Relaxed structures from a DFT study of interstitial H in amorphous In-Ga oxide (In:Ga = 2:1)

They can include metastable forms and reference structures, such as a clean host or a free molecule. Learned potentials proposed many of the starting structures, and made any amorphous part.

A periodic cell (Ga24HIn48O108, charge +1), relaxed in HSE06:
181
Lattice="13.1928 0 0 0 13.1928 0 0 0 13.1928" pbc="T T T"
In 1.113 6.911 0.103
O 4.591 10.529 0.082
O 3.976 2.806 0.238
O 9.298 3.27 0.24
O 12.281 8.188 0.204
In 8.275 9.273 0.229
In 11.325 12.17 0.276
In 4.72 7.121 0.354
Ga 0.327 1.7 0.491
O 6.613 2.622 0.629
In 3.224 11.986 0.66
O 6.669 8.023 0.838
In 0.546 9.712 0.794
In 8.088 12.329 0.762
O 9.588 0.597 0.915
Ga 10.781 4.39 1.033
O 1.706 0.324 1.114
Ga 10.666 7.601 1.119
Ga 5.23 3.677 1.326
O 5.543 5.419 1.268
In 7.537 6.123 1.271
O 4.583 0.312 1.437
O 1.423 2.938 1.518
O 12.297 0.681 1.567
O 9.721 5.963 1.636
O 7.249 10.623 1.628
In 8.329 2.138 1.818
O 3.875 8.226 1.814
In 5.338 9.673 1.842
O 9.422 8.94 1.948
O 1.902 10.879 1.866
O 12.194 10.998 1.866
O 12.234 5.117 2.139
O 1.083 7.751 2.085
In 3.047 1.637 2.242
O 10.414 2.973 2.427
O 7.351 0.254 2.483
Ga 0.414 4.011 2.611
In 0.529 12.532 2.655
O 4.333 11.331 2.816
O 4.358 3.191 2.904
O 11.385 7.772 2.869
Ga 5.596 12.749 3.002
In 10.975 9.892 3.113
Ga 11.485 1.492 3.191
H 10.263 3.566 3.233
O 7.514 6.329 3.304
O 7.374 3.119 3.377
O 1.521 5.194 3.495
In 2.722 7.718 3.514
In 13.007 6.71 3.602
In 7.993 9.764 3.629
O 12.794 2.761 3.694
In 9.653 6.403 3.739
O 9.427 11.243 3.668
O 6.101 8.862 3.764
Ga 2.777 10.866 3.817
O 2.137 0.782 3.951
O 4.243 6.358 3.975
O 4.832 0.859 4.081
Ga 5.977 6.963 4.077
O 12.429 0.167 4.204
O 9.819 1.344 4.328
Ga 5.779 2.482 4.263
O 1.072 11.331 4.298
O 6.579 11.672 4.289
O 9.695 4.377 4.37
In 3.339 4.53 4.449
In 8.35 12.892 4.421
O 3.388 9.341 4.631
Ga 8.574 2.862 4.818
O 9.107 8.14 4.798
O 11.816 9.794 4.962
O 1.095 7.546 5.052
In 0.637 1.836 5.242
O 5.228 3.917 5.25
O 11.407 6.375 5.175
Ga 3.399 0.37 5.327
O 7.151 1.567 5.334
In 5.402 10.296 5.387
In 12.598 11.603 5.531
O 3.559 11.725 5.486
O 2.351 3.122 5.604
O 6.432 6.852 5.878
In 11.015 4.451 5.979
O 7.425 9.702 6.057
In 10.835 8.356 6.161
O 12.115 2.64 6.339
Ga 7.848 7.925 6.278
O 9.304 2.997 6.519
O 8.842 12.845 6.481
In 10.418 1.089 6.558
O 4.342 1.178 6.718
O 1.718 0.77 6.758
In 5.519 5.108 6.869
O 3.653 6.076 6.936
Ga 0.859 7.62 6.863
O 11.944 12.973 6.938
In 6.372 0.708 7.057
In 2.583 10.61 7.064
O 4.605 9.74 7.247
Ga 2.931 2.34 7.255
O 0.549 11.053 7.322
O 9.214 7.532 7.437
O 10.347 10.12 7.353
In 8.433 11.009 7.44
O 6.397 11.855 7.363
O 12.389 8.173 7.609
O 0.758 6.03 7.809
O 7.199 4.713 7.935
In 4.101 7.829 7.939
O 2.097 8.664 7.863
O 4.148 3.672 8.002
O 11.135 4.739 8.01
O 1.451 3.198 8.24
In 0.456 13.008 8.231
In 12.247 3.019 8.432
In 2.47 5.056 8.419
In 8.639 3.222 8.502
In 12.033 10.133 8.521
O 3.456 11.835 8.542
O 10.33 1.835 8.639
Ga 5.192 11.178 8.594
O 7.169 1.706 8.657
O 5.899 7.16 8.704
In 12.302 6.103 9.096
O 8.068 9.707 9.132
Ga 9.299 8.198 9.167
O 12.908 1.358 9.436
Ga 6.988 5.69 9.49
O 3.292 1.486 9.619
O 12.07 11.951 9.623
O 3.027 6.843 9.684
In 4.732 3.041 9.878
O 8.961 12.322 9.904
O 5.625 12.568 9.929
In 10.758 0.353 10.013
O 10.615 7.001 9.98
O 5.006 9.97 10.005
O 1.489 12.556 10.146
Ga 3.358 12.894 10.081
In 1.435 2.35 10.16
O 12.795 4.147 10.2
O 8.446 4.432 10.216
O 8.022 7.149 10.198
O 0.135 9.711 10.186
In 1.628 8.267 10.348
In 6.397 8.5 10.315
O 10.395 9.567 10.254
In 7.381 0.517 10.405
O 5.549 4.918 10.43
O 2.959 4.153 10.606
Ga 8.936 10.669 10.729
O 0.027 7.02 10.777
Ga 0.213 11.475 10.863
Ga 4.082 5.966 10.976
O 6.074 2.16 11.175
O 8.956 1.723 11.29
In 11.648 8.322 11.4
In 9.368 6.034 11.479
O 5.091 7.428 11.564
O 7.393 9.996 11.645
In 5.539 11.261 11.64
O 3.841 12.827 11.923
O 11.365 0.449 11.98
In 7.673 3.412 11.972
Ga 12.467 4.279 11.976
O 1.201 2.264 12.15
O 1.72 8.683 12.436
O 6.792 12.883 12.431
O 11.036 5.301 12.524
O 7.739 5.401 12.589
O 9.742 7.872 12.647
O 13.055 11.257 12.609
Ga 10.256 1.772 12.713
In 2.398 3.921 12.733
O 3.157 5.933 12.697
In 5.226 1.141 12.81
O 9.524 11.142 12.793
O 0.644 4.992 12.963
O 11.909 2.878 13.156

A periodic cell (Ga24HIn48O108, charge +1), relaxed in r2SCAN:
181
Lattice="13.1928 0 0 0 13.1928 0 0 0 13.1928" pbc="T T T"
O 9.325 3.241 0.141
O 12.358 8.168 0.15
In 8.267 9.251 0.217
O 4.017 2.782 0.26
In 4.761 7.032 0.33
In 11.312 12.183 0.32
Ga 0.348 1.681 0.48
O 6.666 2.569 0.617
In 3.19 11.977 0.643
In 8.079 12.319 0.73
O 6.651 8 0.824
O 9.639 0.512 0.861
In 0.419 9.701 1.009
O 1.736 0.311 1.119
Ga 10.684 7.555 1.098
Ga 10.772 4.318 1.165
O 5.567 5.369 1.274
In 7.557 6.094 1.288
O 4.607 0.265 1.406
Ga 5.301 3.619 1.353
O 1.46 2.931 1.515
O 12.34 0.673 1.586
O 7.19 10.621 1.579
O 9.727 5.947 1.66
O 3.812 8.194 1.714
In 8.431 2.138 1.826
In 5.295 9.636 1.788
O 1.885 10.864 1.906
O 12.148 11.015 1.944
O 1.071 7.78 1.995
O 9.378 8.91 1.96
In 3.087 1.631 2.242
O 12.265 5.133 2.159
O 7.368 0.256 2.447
O 10.378 2.897 2.37
Ga 0.469 4.035 2.597
In 0.538 12.611 2.725
O 11.424 7.804 2.811
O 4.325 11.302 2.77
O 4.381 3.189 2.918
Ga 5.608 12.726 2.956
Ga 11.458 1.611 3.187
In 10.909 9.875 3.16
O 7.363 3.143 3.326
O 7.5 6.386 3.305
O 1.582 5.248 3.465
In 2.707 7.681 3.46
In 12.993 6.691 3.595
In 7.947 9.782 3.617
O 12.839 2.81 3.695
O 6.046 8.881 3.746
O 9.4 11.261 3.664
In 9.633 6.422 3.751
Ga 2.757 10.842 3.781
O 2.127 0.775 3.942
O 4.257 6.359 3.923
O 4.825 0.842 4.03
Ga 5.965 6.987 4.079
Ga 5.796 2.478 4.233
O 12.404 0.241 4.256
O 9.807 1.352 4.343
O 1.068 11.349 4.341
O 6.583 11.67 4.255
In 8.336 12.931 4.409
In 3.363 4.551 4.504
O 9.532 4.536 4.552
O 3.33 9.312 4.62
Ga 8.607 2.924 4.759
O 9.117 8.176 4.798
O 1.083 7.553 5.037
O 11.845 9.773 4.972
O 5.266 3.911 5.244
O 11.447 6.409 5.179
Ga 3.419 0.362 5.295
O 7.154 1.568 5.277
In 0.632 1.85 5.259
In 5.402 10.323 5.385
O 3.578 11.712 5.437
In 12.559 11.623 5.538
O 2.369 3.113 5.631
O 6.408 6.887 5.888
In 10.985 4.468 5.995
O 7.414 9.702 6.05
In 10.839 8.346 6.173
O 12.109 2.645 6.34
Ga 7.855 7.93 6.285
In 10.409 1.081 6.534
O 9.292 2.935 6.515
O 8.757 12.872 6.513
O 4.363 1.153 6.691
O 1.716 0.745 6.769
O 3.655 6.033 6.811
Ga 0.807 7.612 6.835
In 5.577 5.088 6.865
In 6.422 0.685 7.013
In 2.547 10.595 6.981
O 11.898 12.936 7.004
O 4.564 9.712 7.213
Ga 2.945 2.275 7.284
O 10.318 10.133 7.321
O 0.525 11.032 7.33
O 6.333 11.814 7.314
O 9.222 7.5 7.444
In 8.402 11.018 7.473
O 12.385 8.182 7.651
O 0.755 6.045 7.827
In 4.144 7.777 7.84
O 7.257 4.705 7.937
O 2.08 8.633 7.866
O 4.174 3.661 7.976
O 11.128 4.731 8.042
O 1.446 3.196 8.23
In 2.492 5.028 8.33
In 0.463 12.99 8.265
In 12.243 2.995 8.438
In 8.666 3.194 8.498
In 11.986 10.169 8.516
O 3.398 11.813 8.499
O 10.344 1.818 8.638
Ga 5.136 11.152 8.563
O 7.115 1.721 8.655
O 5.925 7.102 8.667
O 8.024 9.652 9.124
In 12.334 6.055 9.161
Ga 9.302 8.17 9.175
O 12.932 1.353 9.463
O 3.286 1.465 9.533
Ga 7.034 5.658 9.504
O 3.076 6.777 9.585
O 12.059 11.942 9.67
In 4.784 2.998 9.835
O 8.919 12.257 9.811
O 5.576 12.537 9.89
In 10.712 0.339 10.033
O 10.675 6.993 10.02
O 4.945 9.924 9.966
In 1.644 8.269 10.058
Ga 3.352 12.877 10.053
In 1.453 2.381 10.173
O 12.802 4.147 10.239
O 8.491 4.405 10.232
O 8.052 7.122 10.218
O 10.366 9.557 10.212
O 0.091 9.677 10.206
O 1.488 12.501 10.188
In 6.387 8.473 10.275
In 7.364 0.474 10.37
O 5.592 4.881 10.437
O 3.01 4.12 10.619
Ga 8.906 10.649 10.742
Ga 4.08 5.913 10.93
O 0.162 7.031 10.87
Ga 0.192 11.454 10.92
O 9.01 1.618 11.236
O 6.101 2.123 11.164
In 11.691 8.384 11.368
In 9.413 6.003 11.517
O 5.059 7.407 11.524
O 7.342 9.961 11.634
In 5.487 11.217 11.618
O 3.837 12.819 11.904
O 11.437 0.414 11.975
In 7.686 3.387 11.964
Ga 12.458 4.265 12.027
O 1.295 2.202 12.165
O 1.924 8.773 12.271
O 6.771 12.821 12.383
O 11.062 5.304 12.626
O 7.735 5.403 12.587
O 9.788 7.883 12.645
H 2.819 9.031 12.572
Ga 10.306 1.744 12.693
O 3.121 5.955 12.66
O 9.506 11.097 12.728
O 13.022 11.154 12.661
In 5.241 1.119 12.796
In 2.43 3.903 12.766
O 0.656 4.958 12.996
O 11.96 2.823 13.141
In 1.091 6.925 13.139
O 4.417 10.394 13.176

A periodic cell (Ga24HIn48O108, charge +1), relaxed in HSE06:
181
Lattice="13.1928 0 0 0 13.1928 0 0 0 13.1928" pbc="T T T"
O 12.373 8.172 0.132
O 4.016 2.796 0.239
O 9.316 3.235 0.17
In 8.281 9.25 0.227
In 4.785 7.021 0.336
In 11.301 12.179 0.302
Ga 0.345 1.694 0.477
O 6.665 2.565 0.624
In 3.204 11.982 0.653
In 8.073 12.311 0.745
O 6.675 7.989 0.819
O 9.621 0.51 0.866
In 0.397 9.708 1.004
O 1.738 0.317 1.118
Ga 10.69 7.56 1.112
Ga 10.765 4.31 1.171
Ga 5.297 3.614 1.34
O 5.589 5.358 1.265
In 7.572 6.098 1.276
O 4.598 0.285 1.413
O 1.459 2.937 1.509
O 12.34 0.672 1.567
O 7.188 10.607 1.582
O 9.738 5.954 1.684
O 3.85 8.178 1.713
In 8.425 2.126 1.835
In 5.296 9.639 1.786
O 1.878 10.863 1.865
O 12.134 11.019 1.924
O 1.094 7.783 1.974
O 9.381 8.905 1.971
In 3.075 1.63 2.235
O 12.265 5.13 2.159
O 10.372 2.885 2.38
O 7.365 0.236 2.464
Ga 0.465 4.035 2.596
In 0.53 12.615 2.692
O 11.47 7.851 2.789
O 4.315 11.312 2.758
O 4.38 3.173 2.903
Ga 5.603 12.725 2.967
Ga 11.46 1.606 3.187
In 10.903 9.895 3.152
O 7.494 6.361 3.291
O 7.375 3.099 3.355
O 1.583 5.244 3.448
In 2.717 7.674 3.439
In 12.994 6.699 3.58
In 7.942 9.763 3.606
O 12.845 2.804 3.687
O 6.057 8.861 3.736
O 9.369 11.244 3.654
In 9.609 6.394 3.768
Ga 2.749 10.842 3.772
O 2.137 0.786 3.943
O 4.251 6.348 3.932
O 4.833 0.836 4.048
Ga 5.966 6.968 4.073
O 12.42 0.242 4.231
Ga 5.806 2.459 4.25
O 1.054 11.349 4.283
O 6.559 11.653 4.266
O 9.806 1.332 4.359
In 3.365 4.523 4.445
In 8.325 12.908 4.423
O 9.522 4.52 4.584
O 3.358 9.31 4.558
Ga 8.621 2.892 4.779
O 9.11 8.157 4.796
O 1.089 7.54 5.024
O 11.795 9.825 4.977
O 11.432 6.402 5.145
In 0.629 1.854 5.248
O 5.243 3.895 5.238
Ga 3.413 0.356 5.293
O 7.15 1.545 5.315
In 5.378 10.287 5.362
O 3.544 11.703 5.447
In 12.591 11.639 5.518
O 2.355 3.135 5.609
O 6.422 6.855 5.876
In 10.996 4.463 5.988
O 7.39 9.681 6.053
In 10.832 8.354 6.158
O 12.109 2.646 6.337
Ga 7.85 7.915 6.283
In 10.402 1.064 6.546
O 9.298 2.917 6.537
O 8.803 12.822 6.493
O 4.337 1.155 6.696
O 1.7 0.774 6.769
Ga 0.821 7.631 6.824
In 5.562 5.072 6.853
O 3.686 6.057 6.868
In 6.382 0.689 7.035
O 11.916 12.943 6.973
In 2.572 10.632 7.051
O 4.564 9.726 7.211
Ga 2.929 2.313 7.252
O 0.547 11.06 7.317
O 6.358 11.832 7.343
O 9.22 7.509 7.439
O 10.3 10.099 7.358
In 8.394 10.991 7.445
O 12.398 8.225 7.588
O 7.223 4.691 7.942
O 0.781 6.106 7.883
In 4.162 7.799 7.873
O 2.092 8.655 7.868
O 4.165 3.652 7.99
O 11.178 4.738 8.015
O 1.456 3.228 8.23
In 2.504 5.051 8.343
In 0.45 13.007 8.255
In 12.229 2.985 8.432
In 8.638 3.177 8.499
In 11.996 10.177 8.489
O 3.44 11.832 8.538
Ga 5.174 11.17 8.594
O 7.145 1.682 8.656
O 10.346 1.81 8.652
O 5.943 7.139 8.682
O 8.036 9.669 9.13
In 12.341 6.03 9.18
Ga 9.308 8.181 9.167
O 12.954 1.367 9.449
Ga 7.024 5.664 9.498
O 3.276 1.474 9.602
O 3.083 6.803 9.599
O 12.052 11.946 9.647
In 4.744 3.021 9.87
O 8.93 12.276 9.879
O 5.615 12.534 9.926
In 10.702 0.33 10.038
O 10.68 6.989 10.01
In 1.61 8.25 10.028
O 4.986 9.933 9.977
Ga 3.323 12.885 10.088
In 1.446 2.411 10.165
O 12.776 4.137 10.245
O 8.477 4.401 10.22
O 8.062 7.121 10.212
O 10.36 9.546 10.236
O 0.075 9.67 10.175
O 1.474 12.473 10.167
In 6.407 8.475 10.296
In 7.366 0.483 10.394
O 5.568 4.902 10.421
O 2.988 4.143 10.619
Ga 8.906 10.643 10.741
Ga 4.081 5.943 10.94
O 0.143 7.032 10.857
Ga 0.174 11.436 10.898
O 6.089 2.142 11.166
O 8.986 1.645 11.258
In 11.684 8.372 11.364
In 9.414 6.005 11.506
O 5.079 7.414 11.542
O 7.359 9.958 11.648
In 5.505 11.223 11.631
O 3.839 12.814 11.917
O 11.404 0.417 11.972
In 7.698 3.381 11.968
Ga 12.455 4.264 12.039
O 1.269 2.235 12.155
O 1.929 8.744 12.216
O 6.766 12.831 12.414
H 2.819 9.005 12.508
O 11.042 5.284 12.622
O 7.761 5.389 12.588
O 12.994 11.143 12.636
Ga 10.289 1.745 12.708
O 3.137 5.955 12.667
O 9.796 7.871 12.661
In 5.241 1.124 12.799
In 2.425 3.913 12.758
O 9.503 11.096 12.768
O 0.663 4.981 12.976
O 11.952 2.826 13.149
In 1.104 6.938 13.137
O 4.441 10.418 13.187

A periodic cell (Ga24HIn48O108, charge +1), relaxed in r2SCAN:
181
Lattice="13.1928 0 0 0 13.1928 0 0 0 13.1928" pbc="T T T"
In 1.246 6.94 0.039
O 9.287 3.264 0.128
O 12.46 8.095 0.1
O 4.582 10.491 0.101
O 3.965 2.79 0.219
In 11.365 12.209 0.245
In 8.364 9.241 0.34
In 4.728 7.144 0.377
Ga 0.348 1.656 0.486
O 6.605 2.626 0.631
In 3.216 11.958 0.678
In 8.089 12.337 0.705
O 9.611 0.54 0.831
Ga 10.981 7.055 0.843
In 0.601 9.719 0.763
O 6.675 8.037 0.856
O 1.719 0.286 1.118
Ga 10.728 4.193 1.212
Ga 5.203 3.665 1.333
O 5.518 5.409 1.281
In 7.517 6.098 1.293
O 4.597 0.289 1.435
O 12.32 0.629 1.504
O 1.435 2.911 1.493
O 9.661 5.804 1.64
O 7.265 10.698 1.629
In 8.342 2.141 1.798
O 12.21 10.928 1.81
O 3.893 8.246 1.86
In 5.41 9.665 1.856
O 1.884 10.892 1.975
O 1.112 7.761 2.082
O 12.223 5.067 2.15
In 3.03 1.595 2.266
O 9.184 8.962 2.251
O 10.29 2.8 2.387
O 7.35 0.274 2.471
Ga 0.422 3.969 2.601
O 11.377 7.641 2.611
In 0.445 12.508 2.745
O 4.357 11.306 2.832
O 4.326 3.176 2.913
In 10.973 9.725 2.938
Ga 5.592 12.748 2.988
Ga 11.373 1.499 3.143
O 7.476 6.363 3.32
O 7.327 3.115 3.384
O 1.516 5.174 3.489
In 2.736 7.694 3.536
O 12.799 2.659 3.623
In 9.626 6.516 3.647
In 13.024 6.694 3.564
O 6.098 8.905 3.819
In 8.022 9.862 3.79
Ga 2.797 10.82 3.8
O 2.011 0.657 3.935
O 9.605 11.322 3.935
O 4.258 6.346 4.026
O 12.145 0.039 4.108
O 4.746 0.842 4.066
Ga 5.976 7.01 4.117
Ga 5.77 2.446 4.283
O 6.604 11.673 4.29
O 9.752 1.416 4.407
O 1.04 11.197 4.438
In 3.327 4.513 4.469
O 9.609 4.607 4.461
H 0.428 10.434 4.534
In 8.27 13.019 4.454
Ga 8.651 3.036 4.701
O 3.367 9.321 4.695
O 11.885 9.77 4.797
O 9.14 8.149 4.882
O 11.502 6.471 5.119
O 1.097 7.571 5.053
Ga 3.303 0.354 5.332
In 0.543 1.81 5.253
O 5.198 3.864 5.286
O 7.094 1.491 5.36
In 5.391 10.302 5.397
O 3.528 11.718 5.461
In 11.175 11.67 5.474
O 2.285 3.098 5.598
O 6.432 6.899 5.928
In 10.995 4.576 5.962
In 10.918 8.339 6.115
O 7.451 9.729 6.103
O 12.106 2.749 6.335
Ga 7.884 7.934 6.342
O 9.095 12.711 6.4
O 9.211 3.087 6.486
In 10.363 1.291 6.57
O 1.678 0.775 6.731
O 4.235 1.171 6.724
O 11.843 13.079 6.833
In 5.515 5.114 6.864
Ga 0.895 7.557 6.873
O 3.635 6.064 6.96
In 2.519 10.579 7.019
In 6.226 0.765 7.095
O 10.472 10.3 7.131
Ga 2.866 2.367 7.264
O 4.605 9.747 7.255
O 0.543 11.005 7.409
O 6.4 11.896 7.368
O 9.297 7.612 7.487
In 8.426 11.05 7.532
O 12.406 8.137 7.634
O 0.766 5.951 7.788
O 7.204 4.764 7.943
In 4.143 7.817 7.948
O 2.103 8.626 7.891
O 4.131 3.666 7.987
O 11.107 4.821 7.991
In 0.339 12.957 8.054
O 1.439 3.131 8.389
In 12.276 3.122 8.457
In 8.622 3.282 8.495
In 2.472 5.034 8.532
In 12.105 10.128 8.477
O 3.418 11.786 8.545
O 10.282 1.935 8.631
Ga 5.171 11.147 8.572
O 7.099 1.764 8.66
O 5.967 7.199 8.72
In 12.315 6.142 9.109
Ga 9.335 8.187 9.237
O 8.101 9.708 9.158
O 12.778 1.315 9.309
Ga 7.029 5.731 9.507
O 12.048 11.963 9.588
O 3.388 1.469 9.65
O 3.102 6.866 9.693
O 8.939 12.287 9.818
In 4.783 3.056 9.855
O 5.579 12.563 9.906
In 10.726 0.397 9.961
O 5.005 9.959 10.013
O 10.659 7.018 10.071
Ga 3.456 12.864 10.062
In 1.397 1.89 10.164
O 8.496 4.472 10.232
O 10.444 9.593 10.189
O 0.182 9.777 10.213
O 1.49 12.76 10.165
O 12.567 4.247 10.262
O 8.067 7.171 10.253
In 1.737 8.36 10.308
In 7.369 0.514 10.372
In 6.429 8.513 10.367
O 5.641 4.911 10.461
O 3.074 4.25 10.612
O 0.149 7.077 10.717
Ga 8.977 10.678 10.784
Ga 0.224 11.577 10.824
Ga 4.132 5.946 10.992
O 8.978 1.678 11.213
O 6.091 2.149 11.178
In 11.776 8.413 11.345
In 9.403 6.041 11.537
O 5.122 7.419 11.583
O 7.431 9.977 11.703
In 5.546 11.233 11.661
O 11.423 0.484 11.918
In 7.64 3.443 11.946
O 3.843 12.794 11.933
O 1.142 2.275 12.114
Ga 12.452 4.332 12.06
O 1.859 8.763 12.424
O 6.789 12.877 12.379
O 7.718 5.442 12.579
O 13.118 11.3 12.583
Ga 10.26 1.768 12.657
In 2.4 3.905 12.663
O 11.109 5.48 12.743
O 3.18 5.942 12.727
O 9.835 7.886 12.745
O 9.581 11.104 12.742
In 5.216 1.136 12.804
O 0.679 5.01 12.981
O 11.887 2.909 13.181

A periodic cell (Ga24HIn48O108, charge +1), relaxed in HSE06:
181
Lattice="13.1928 0 0 0 13.1928 0 0 0 13.1928" pbc="T T T"
In 1.278 6.943 0.11
O 12.469 8.1 0.098
O 4.601 10.521 0.109
O 3.968 2.823 0.183
O 9.272 3.261 0.168
In 11.344 12.214 0.205
In 8.37 9.235 0.34
In 4.761 7.118 0.399
Ga 0.362 1.651 0.468
O 6.597 2.623 0.648
In 0.573 9.775 0.655
In 3.236 11.97 0.701
In 8.077 12.324 0.719
O 9.582 0.536 0.821
Ga 10.982 7.043 0.839
O 6.698 8.023 0.858
O 1.73 0.28 1.152
Ga 10.719 4.161 1.232
Ga 5.188 3.66 1.332
O 5.547 5.396 1.295
In 7.537 6.093 1.292
O 4.588 0.322 1.449
O 12.325 0.613 1.421
O 1.424 2.9 1.483
O 9.668 5.79 1.647
O 7.266 10.677 1.629
O 12.185 10.888 1.729
In 8.322 2.118 1.804
O 3.919 8.236 1.854
In 5.405 9.669 1.85
O 1.86 10.873 1.914
O 1.149 7.648 2.123
O 12.211 5 2.173
O 9.203 8.956 2.239
In 3.012 1.591 2.297
O 10.28 2.749 2.401
O 7.342 0.253 2.488
Ga 0.389 3.891 2.627
O 11.397 7.611 2.606
In 0.407 12.484 2.688
O 4.323 11.327 2.805
O 4.301 3.176 2.904
In 10.988 9.706 2.907
Ga 5.574 12.757 3.004
Ga 11.342 1.423 3.132
O 7.491 6.354 3.314
O 7.346 3.07 3.422
In 2.759 7.703 3.536
O 12.805 2.53 3.627
O 1.464 5.06 3.56
In 9.643 6.507 3.642
In 13.044 6.647 3.572
O 6.104 8.887 3.807
In 8.018 9.832 3.768
Ga 2.786 10.833 3.794
O 9.536 11.291 3.935
O 11.971 13.037 3.909
O 2.004 0.718 3.983
O 4.257 6.339 4.031
O 4.737 0.853 4.078
Ga 5.988 6.988 4.113
Ga 5.793 2.421 4.331
O 6.559 11.663 4.299
O 9.739 1.397 4.438
In 3.341 4.496 4.441
O 1.028 11.217 4.369
O 9.644 4.609 4.468
H 0.412 10.467 4.496
In 8.243 12.996 4.477
O 3.393 9.335 4.65
Ga 8.705 3.035 4.689
O 11.863 9.781 4.765
O 9.149 8.129 4.874
O 1.125 7.535 5.045
O 11.515 6.474 5.12
In 0.619 1.953 5.316
O 5.203 3.864 5.281
Ga 3.296 0.36 5.353
O 7.075 1.433 5.398
In 5.38 10.268 5.383
In 11.123 11.672 5.424
O 3.494 11.719 5.469
O 2.332 3.159 5.677
O 6.448 6.877 5.92
In 10.999 4.602 5.983
In 10.926 8.352 6.093
O 7.445 9.71 6.089
Ga 7.893 7.921 6.326
O 12.13 2.806 6.352
O 9.132 12.68 6.396
O 9.213 3.09 6.491
In 10.362 1.298 6.57
O 4.243 1.161 6.746
O 11.895 13.139 6.673
O 1.687 0.821 6.758
In 5.51 5.101 6.865
Ga 0.916 7.56 6.863
O 3.666 6.074 7.015
In 6.222 0.749 7.138
O 10.502 10.306 7.117
In 2.546 10.607 7.074
Ga 2.902 2.368 7.325
O 4.616 9.758 7.255
O 0.571 11.037 7.402
O 6.442 11.896 7.413
O 9.304 7.644 7.479
In 8.438 11.014 7.495
O 12.421 8.154 7.593
O 0.782 5.977 7.816
O 2.122 8.641 7.859
O 4.151 3.668 8.027
O 7.186 4.764 7.953
O 11.114 4.836 7.996
In 4.148 7.834 7.973
In 0.298 12.986 7.987
O 1.451 3.143 8.429
In 12.143 10.124 8.444
In 12.267 3.139 8.477
In 8.603 3.277 8.496
In 2.479 5.044 8.54
O 10.279 1.93 8.625
Ga 5.205 11.152 8.592
O 3.457 11.79 8.576
O 7.144 1.733 8.666
O 5.965 7.229 8.745
In 12.306 6.151 9.103
Ga 9.334 8.199 9.234
O 8.136 9.734 9.156
O 12.771 1.318 9.278
Ga 7.016 5.739 9.51
O 12.051 11.979 9.52
O 3.389 1.492 9.668
O 3.09 6.908 9.713
In 10.719 0.392 9.947
In 4.75 3.098 9.917
O 8.95 12.316 9.889
O 5.586 12.584 9.93
O 5.053 9.978 10.03
O 10.64 7.017 10.06
Ga 3.478 12.887 10.077
In 1.382 1.855 10.158
O 8.48 4.475 10.225
O 8.063 7.18 10.25
O 10.457 9.595 10.209
O 0.218 9.806 10.17
O 1.504 12.785 10.151
O 12.531 4.265 10.267
In 1.706 8.354 10.325
In 7.37 0.53 10.399
In 6.433 8.51 10.399
O 5.622 4.949 10.47
O 3.065 4.301 10.621
O 0.101 7.114 10.68
Ga 8.985 10.682 10.788
Ga 0.23 11.599 10.76
Ga 4.119 5.984 11.007
O 8.941 1.727 11.236
O 6.08 2.17 11.19
In 11.74 8.39 11.355
In 9.395 6.042 11.524
O 5.117 7.44 11.613
O 7.443 9.974 11.706
In 5.559 11.25 11.672
O 11.374 0.494 11.891
O 3.848 12.806 11.948
In 7.649 3.442 11.956
O 1.144 2.275 12.1
Ga 12.436 4.354 12.066
O 1.833 8.749 12.424
O 6.783 12.887 12.403
O 13.09 11.337 12.513
O 7.735 5.433 12.583
Ga 10.238 1.776 12.661
In 2.386 3.917 12.653
O 11.097 5.498 12.739
O 9.838 7.881 12.747
In 5.211 1.149 12.815
O 3.189 5.951 12.756
O 9.569 11.103 12.761
O 0.685 5.04 12.94
O 11.867 2.925 13.167
